Relaxed structures: C2/m NbAs2(10-1) on Fm-3m CaTe(100)

4 cells of NbAs2(10-1) on 6 of CaTe(100), with [101] along [011]; the film is strained by +2.7% and −0.9% in the plane and −0.4% along its normal. The learned potential PET-MAD placed the film on the substrate, for up to three pairs of terminations. DFT then relaxed up to 6 Å on each side of the interface, with the rest of the substrate held and the rest of the film rigid, and the same atoms of each slab alone.

The interface (64 As, 36 Ca, 32 Nb and 36 Te atoms), relaxed in r2SCAN+rVV10:
168
Lattice="8.994 0 0 0 13.491 0 0 0 46.08" pbc="T T F"
Te 0.003 -0.001 7.033
Te 4.5 -0.001 7.033
Te 0.003 4.496 7.033
Te 4.5 4.496 7.033
Te 0.003 8.993 7.033
Te 4.5 8.993 7.033
Ca 2.253 2.248 7.198
Ca 6.75 2.248 7.198
Ca 2.253 6.745 7.198
Ca 6.75 6.745 7.198
Ca 2.253 11.242 7.198
Ca 6.75 11.242 7.198
Ca 0.007 0.003 10.238
Ca 4.504 0.003 10.238
Ca 0.007 4.5 10.238
Ca 4.504 4.5 10.238
Ca 0.007 8.997 10.238
Ca 4.504 8.997 10.238
Te 2.251 2.25 10.29
Te 6.748 2.25 10.29
Te 2.251 6.747 10.29
Te 6.748 6.747 10.29
Te 2.251 11.244 10.29
Te 6.748 11.244 10.29
Te 0 0 13.444
Te 4.497 0 13.444
Ca 2.248 2.248 13.444
Ca 6.745 2.248 13.444
Te 0 4.497 13.444
Te 4.497 4.497 13.444
Ca 2.248 6.745 13.444
Ca 6.745 6.745 13.444
Te 0 8.994 13.444
Te 4.497 8.994 13.444
Ca 2.248 11.242 13.444
Ca 6.745 11.242 13.444
Ca 0 0 16.623
Ca 4.497 0 16.623
Te 2.248 2.248 16.623
Te 6.745 2.248 16.623
Ca 0 4.497 16.623
Ca 4.497 4.497 16.623
Te 2.248 6.745 16.623
Te 6.745 6.745 16.623
Ca 0 8.994 16.623
Ca 4.497 8.994 16.623
Te 2.248 11.242 16.623
Te 6.745 11.242 16.623
Te 0.014 9.005 19.715
Te 0.014 13.477 19.716
Ca 6.75 2.243 19.794
Ca 2.294 2.264 19.829
Te 0.007 4.496 19.812
Ca 2.294 6.728 19.829
Ca 6.75 6.749 19.795
Te 4.524 9.008 19.804
Ca 2.285 11.242 19.819
Ca 6.748 11.241 19.814
Te 4.524 13.475 19.804
Te 4.539 4.496 19.88
Ca 0.106 0.015 22.753
Ca 0.107 8.975 22.751
Te 6.768 2.148 22.99
Te 2.299 2.236 23.004
Ca 0.062 4.494 22.962
Te 2.298 6.753 23.005
Te 6.768 6.843 22.994
Ca 4.465 9.011 22.995
Te 2.264 11.241 23.041
Ca 4.465 13.47 22.996
Ca 4.502 4.495 23.217
Te 6.775 11.239 23.186
As 8.689 2.866 25.63
As 8.689 6.11 25.63
As 8.69 9.502 25.582
As 8.69 12.967 25.582
As 4.909 2.866 26.029
As 4.909 6.111 26.028
As 4.895 9.508 25.968
As 4.896 12.961 25.969
Nb 6.845 11.234 26.545
Nb 6.849 1.147 26.612
Nb 6.848 7.83 26.611
Nb 6.868 4.488 26.732
Nb 0.915 1.127 27.242
Nb 0.915 7.85 27.241
Nb 0.914 11.234 27.188
Nb 0.916 4.488 27.315
As 2.999 2.817 27.58
As 2.999 6.16 27.58
As 3.004 9.534 27.552
As 3.004 12.935 27.552
As 8.08 9.554 28.348
As 8.08 12.914 28.349
As 8.112 2.782 28.407
As 8.112 6.195 28.406
As 5.607 1.116 29.04
As 5.607 7.862 29.04
As 5.61 11.235 29.021
As 5.59 4.489 29.074
As 1.763 1.107 29.736
As 1.763 7.869 29.736
As 1.758 11.233 29.709
As 1.768 4.488 29.775
Nb 3.783 2.797 30.197
Nb 3.784 6.183 30.197
Nb 3.789 9.554 30.178
Nb 3.789 12.916 30.178
Nb 6.844 2.803 30.78
Nb 6.844 6.176 30.78
Nb 6.844 9.549 30.78
Nb 6.844 12.921 30.78
As 8.872 1.098 31.305
As 8.872 4.471 31.305
As 8.872 7.843 31.305
As 8.872 11.216 31.305
As 5.06 1.117 31.951
As 5.06 4.489 31.951
As 5.06 7.862 31.951
As 5.06 11.235 31.951
As 2.529 2.811 32.675
As 2.529 6.184 32.675
As 2.529 9.556 32.675
As 2.529 12.929 32.675
As 7.712 2.819 33.319
As 7.712 6.192 33.319
As 7.712 9.564 33.319
As 7.712 12.937 33.319
Nb 0.747 1.123 33.843
Nb 0.747 4.496 33.843
Nb 0.747 7.869 33.843
Nb 0.747 11.242 33.843
Nb 3.829 1.125 34.42
Nb 3.829 4.498 34.42
Nb 3.829 7.871 34.42
Nb 3.829 11.243 34.42
As 5.854 2.806 34.901
As 5.854 6.179 34.901
As 5.854 9.552 34.901
As 5.854 12.925 34.901
As 2.053 2.81 35.554
As 2.053 6.182 35.554
As 2.053 9.555 35.554
As 2.053 12.928 35.554
As 8.467 1.123 36.208
As 8.467 4.496 36.208
As 8.467 7.869 36.208
As 8.467 11.241 36.208
As 4.654 1.124 37.064
As 4.654 4.497 37.064
As 4.654 7.869 37.064
As 4.654 11.242 37.064
Nb 6.739 2.81 37.398
Nb 6.739 6.183 37.398
Nb 6.739 9.555 37.398
Nb 6.739 12.928 37.398
Nb 0.798 2.81 37.9
Nb 0.798 6.183 37.9
Nb 0.798 9.556 37.9
Nb 0.798 12.928 37.9
As 2.707 1.123 38.538
As 2.707 4.495 38.538
As 2.707 7.868 38.538
As 2.707 11.241 38.538
As 8.005 1.125 39.039
As 8.005 4.497 39.039
As 8.005 7.87 39.039
As 8.005 11.243 39.039

The strained slab of C2/m NbAs2(10-1) alone (64 As and 32 Nb atoms), relaxed in r2SCAN+rVV10:
96
Lattice="8.994 0 0 0 13.491 0 0 0 26.88" pbc="T T F"
As 8.744 2.803 6.652
As 8.744 6.176 6.652
As 8.744 9.548 6.652
As 8.744 12.921 6.652
As 5.022 2.803 7.221
As 5.022 6.176 7.221
As 5.022 9.549 7.221
As 5.022 12.921 7.221
Nb 6.913 1.117 7.79
Nb 6.912 4.49 7.79
Nb 6.912 7.862 7.79
Nb 6.913 11.235 7.79
Nb 0.951 1.117 8.339
Nb 0.951 4.489 8.339
Nb 0.951 7.862 8.339
Nb 0.951 11.235 8.339
As 3.046 2.804 8.696
As 3.046 6.176 8.696
As 3.046 9.549 8.696
As 3.046 12.922 8.696
As 8.18 2.804 9.506
As 8.18 6.176 9.506
As 8.18 9.549 9.506
As 8.18 12.922 9.506
As 5.676 1.116 10.185
As 5.676 4.489 10.185
As 5.676 7.861 10.185
As 5.676 11.234 10.185
As 1.827 1.115 10.848
As 1.827 4.487 10.848
As 1.827 7.86 10.848
As 1.827 11.233 10.848
Nb 3.852 2.803 11.313
Nb 3.852 6.176 11.313
Nb 3.852 9.549 11.313
Nb 3.852 12.921 11.313
Nb 6.918 2.803 11.906
Nb 6.918 6.176 11.906
Nb 6.918 9.549 11.906
Nb 6.918 12.921 11.906
As 8.946 1.098 12.432
As 8.946 4.47 12.432
As 8.946 7.843 12.432
As 8.946 11.216 12.432
As 5.134 1.117 13.077
As 5.134 4.489 13.077
As 5.134 7.862 13.077
As 5.134 11.235 13.077
As 2.603 2.811 13.801
As 2.603 6.184 13.801
As 2.603 9.556 13.801
As 2.603 12.929 13.801
As 7.786 2.819 14.445
As 7.786 6.191 14.445
As 7.786 9.564 14.445
As 7.786 12.937 14.445
Nb 0.821 1.123 14.969
Nb 0.821 4.496 14.969
Nb 0.821 7.868 14.969
Nb 0.821 11.241 14.969
Nb 3.903 1.125 15.546
Nb 3.903 4.498 15.546
Nb 3.903 7.87 15.546
Nb 3.903 11.243 15.546
As 5.928 2.806 16.028
As 5.928 6.179 16.028
As 5.928 9.551 16.028
As 5.928 12.924 16.028
As 2.127 2.809 16.68
As 2.127 6.182 16.68
As 2.127 9.555 16.68
As 2.127 12.928 16.68
As 8.541 1.123 17.334
As 8.541 4.496 17.334
As 8.541 7.868 17.334
As 8.541 11.241 17.334
As 4.728 1.124 18.19
As 4.728 4.496 18.19
As 4.728 7.869 18.19
As 4.728 11.242 18.19
Nb 6.813 2.81 18.524
Nb 6.813 6.182 18.524
Nb 6.813 9.555 18.524
Nb 6.813 12.928 18.524
Nb 0.872 2.81 19.026
Nb 0.872 6.183 19.026
Nb 0.872 9.555 19.026
Nb 0.872 12.928 19.026
As 2.781 1.122 19.664
As 2.781 4.495 19.664
As 2.781 7.868 19.664
As 2.781 11.241 19.664
As 8.079 1.124 20.166
As 8.079 4.497 20.166
As 8.079 7.87 20.166
As 8.079 11.243 20.166
